Relaxed crystal structures

Rb2NaTlBr6 (Fm-3m), relaxed in r2SCAN+rVV10:
{"group": "Fm-3m", "cell": {"a": 11.076}, "sites": [["Rb", "8c", 0.25, 0.25, 0.25], ["Na", "4a", 0, 0, 0], ["Tl", "4b", 0.5, 0.5, 0.5], ["Br", "24e", 0.2539, 0, 0]]}

Rb2HgCdBr6 (Fm-3m), relaxed in r2SCAN+rVV10:
{"group": "Fm-3m", "cell": {"a": 10.987}, "sites": [["Rb", "8c", 0.25, 0.25, 0.25], ["Cd", "4a", 0, 0, 0], ["Hg", "4b", 0.5, 0.5, 0.5], ["Br", "24e", 0.2484, 0, 0]]}

Rb2PbSnBr6 (Fm-3m), relaxed in r2SCAN+rVV10:
{"group": "Fm-3m", "cell": {"a": 11.63}, "sites": [["Rb", "8c", 0.25, 0.25, 0.25], ["Sn", "4a", 0, 0, 0], ["Pb", "4b", 0.5, 0.5, 0.5], ["Br", "24e", 0.2475, 0, 0]]}

Rb2NaInI6 (Fm-3m), relaxed in r2SCAN+rVV10:
{"group": "Fm-3m", "cell": {"a": 11.898}, "sites": [["Rb", "8c", 0.25, 0.25, 0.25], ["Na", "4a", 0, 0, 0], ["In", "4b", 0.5, 0.5, 0.5], ["I", "24e", 0.2567, 0, 0]]}

Rb2MgCdI6 (Fm-3m), relaxed in r2SCAN+rVV10:
{"group": "Fm-3m", "cell": {"a": 11.681}, "sites": [["Rb", "8c", 0.25, 0.25, 0.25], ["Mg", "4a", 0, 0, 0], ["Cd", "4b", 0.5, 0.5, 0.5], ["I", "24e", 0.2475, 0, 0]]}

Rb2PbHgBr6 (Fm-3m), relaxed in r2SCAN+rVV10:
{"group": "Fm-3m", "cell": {"a": 11.372}, "sites": [["Rb", "8c", 0.25, 0.25, 0.25], ["Pb", "4a", 0, 0, 0], ["Hg", "4b", 0.5, 0.5, 0.5], ["Br", "24e", 0.2567, 0, 0]]}

RbTlBr3 (Fm-3m), relaxed in r2SCAN+rVV10:
{"group": "Fm-3m", "cell": {"a": 11.509}, "sites": [["Rb", "8c", 0.25, 0.25, 0.25], ["Tl", "4a", 0, 0, 0], ["Tl", "4b", 0.5, 0.5, 0.5], ["Br", "24e", 0.2607, 0, 0]]}

Rb2NaTlI6 (Fm-3m), relaxed in r2SCAN+rVV10:
{"group": "Fm-3m", "cell": {"a": 12.015}, "sites": [["Rb", "8c", 0.25, 0.25, 0.25], ["Na", "4a", 0, 0, 0], ["Tl", "4b", 0.5, 0.5, 0.5], ["I", "24e", 0.2536, 0, 0]]}

Rb2AuIrBr6 (Fm-3m), relaxed in r2SCAN+rVV10:
{"group": "Fm-3m", "cell": {"a": 10.517}, "sites": [["Rb", "8c", 0.25, 0.25, 0.25], ["Au", "4a", 0, 0, 0], ["Ir", "4b", 0.5, 0.5, 0.5], ["Br", "24e", 0.2609, 0, 0]]}

Rb2TlInBr6 (Fm-3m), relaxed in r2SCAN+rVV10:
{"group": "Fm-3m", "cell": {"a": 11.453}, "sites": [["Rb", "8c", 0.25, 0.25, 0.25], ["Tl", "4a", 0, 0, 0], ["In", "4b", 0.5, 0.5, 0.5], ["Br", "24e", 0.267, 0, 0]]}
